Relaxed structures: VCo9Al2

One point defect at a time was put into VCo9Al2: Al vacancy; Al-on-V antisite. The perfect cell has 48 atoms. Its lattice was held, and the atoms relaxed.

VCo9Al2 (P4/mmm), spin-polarized, relaxed in r2SCAN (doubtful):
{"group": "P4/mmm", "cell": {"a": 3.566, "c": 10.688}, "sites": [["Al", "2g", 0, 0, 0.3319], ["Co", "1c", 0.5, 0.5, 0], ["Co", "2e", 0, 0.5, 0.5], ["Co", "2h", 0.5, 0.5, 0.3307], ["Co", "4i", 0, 0.5, 0.1631], ["V", "1a", 0, 0, 0]]}

VCo9Al2 (P4/mmm), spin-polarized, relaxed in PBEsol:
{"group": "P4/mmm", "cell": {"a": 3.509, "c": 10.447}, "sites": [["Al", "2g", 0, 0, 0.3296], ["Co", "1c", 0.5, 0.5, 0], ["Co", "2e", 0, 0.5, 0.5], ["Co", "2h", 0.5, 0.5, 0.3322], ["Co", "4i", 0, 0.5, 0.1618], ["V", "1a", 0, 0, 0]]}

A neutral Al vacancy in VCo9Al2 (P4/mmm), 48-atom cell, spin-polarized, relaxed in r2SCAN (doubtful):
{"group": "I4mm", "cell": {"a": 7.133, "c": 21.377}, "sites": [["Al", "2a", 0, 0, 0.333], ["Al", "2a", 0, 0, 0.6662], ["Al", "2a", 0, 0, 0.8335], ["Al", "4b", 0, 0.5, 0.1661], ["Al", "4b", 0, 0.5, 0.333], ["Co", "8c", 0.2441, 0.2441, 0.1654], ["Co", "8c", 0.2495, 0.2495, 0.3342], ["Co", "8c", 0.25, 0.25, 0.5002], ["Co", "8d", 0, 0.2451, 0.0835], ["Co", "8d", 0, 0.2452, 0.2482], ["Co", "8d", 0, 0.25, 0.4184], ["Co", "8d", 0, 0.2503, 0.5827], ["Co", "8d", 0, 0.2507, 0.9185], ["Co", "8d", 0, 0.2509, 0.7492], ["V", "2a", 0, 0, 0.0006], ["V", "2a", 0, 0, 0.5006], ["V", "4b", 0, 0.5, 0.001]]}

A neutral Al vacancy in VCo9Al2 (P4/mmm), 48-atom cell, spin-polarized, relaxed in PBEsol (doubtful):
{"group": "I4mm", "cell": {"a": 7.017, "c": 20.894}, "sites": [["Al", "2a", 0, 0, 0.3365], ["Al", "2a", 0, 0, 0.666], ["Al", "2a", 0, 0, 0.8333], ["Al", "4b", 0, 0.5, 0.1656], ["Al", "4b", 0, 0.5, 0.333], ["Co", "8c", 0.2413, 0.2413, 0.1661], ["Co", "8c", 0.2493, 0.2493, 0.0007], ["Co", "8c", 0.2495, 0.2495, 0.333], ["Co", "8d", 0, 0.2405, 0.2475], ["Co", "8d", 0, 0.2419, 0.0843], ["Co", "8d", 0, 0.2504, 0.5823], ["Co", "8d", 0, 0.2505, 0.9183], ["Co", "8d", 0, 0.2514, 0.749], ["Co", "8d", 0, 0.2521, 0.4192], ["V", "2a", 0, 0, 0.4999], ["V", "2a", 0, 0, 0.9982], ["V", "4b", 0, 0.5, 0.0013]]}

A neutral Al-on-V antisite in VCo9Al2 (P4/mmm), 48-atom cell, spin-polarized, relaxed in r2SCAN (doubtful):
{"group": "I4/mmm", "cell": {"a": 7.133, "c": 21.377}, "sites": [["Al", "2a", 0, 0, 0], ["Al", "4e", 0, 0, 0.1664], ["Al", "4e", 0, 0, 0.3337], ["Al", "8g", 0, 0.5, 0.1656], ["Co", "8h", 0.2491, 0.2491, 0.5], ["Co", "16m", 0.2499, 0.2499, 0.3343], ["Co", "16n", 0, 0.249, 0.4179], ["Co", "16n", 0, 0.2504, 0.2499], ["Co", "16n", 0, 0.2511, 0.0823], ["V", "2b", 0, 0, 0.5], ["V", "4c", 0, 0.5, 0]]}

A neutral Al-on-V antisite in VCo9Al2 (P4/mmm), 48-atom cell, spin-polarized, relaxed in PBEsol (doubtful):
{"group": "I4/mmm", "cell": {"a": 7.017, "c": 20.894}, "sites": [["Al", "2a", 0, 0, 0], ["Al", "4e", 0, 0, 0.1661], ["Al", "4e", 0, 0, 0.3346], ["Al", "8g", 0, 0.5, 0.1655], ["Co", "8h", 0.2486, 0.2486, 0.5], ["Co", "16m", 0.25, 0.25, 0.1664], ["Co", "16n", 0, 0.25, 0.4184], ["Co", "16n", 0, 0.2503, 0.2502], ["Co", "16n", 0, 0.2514, 0.0823], ["V", "2b", 0, 0, 0.5], ["V", "4c", 0, 0.5, 0]]}
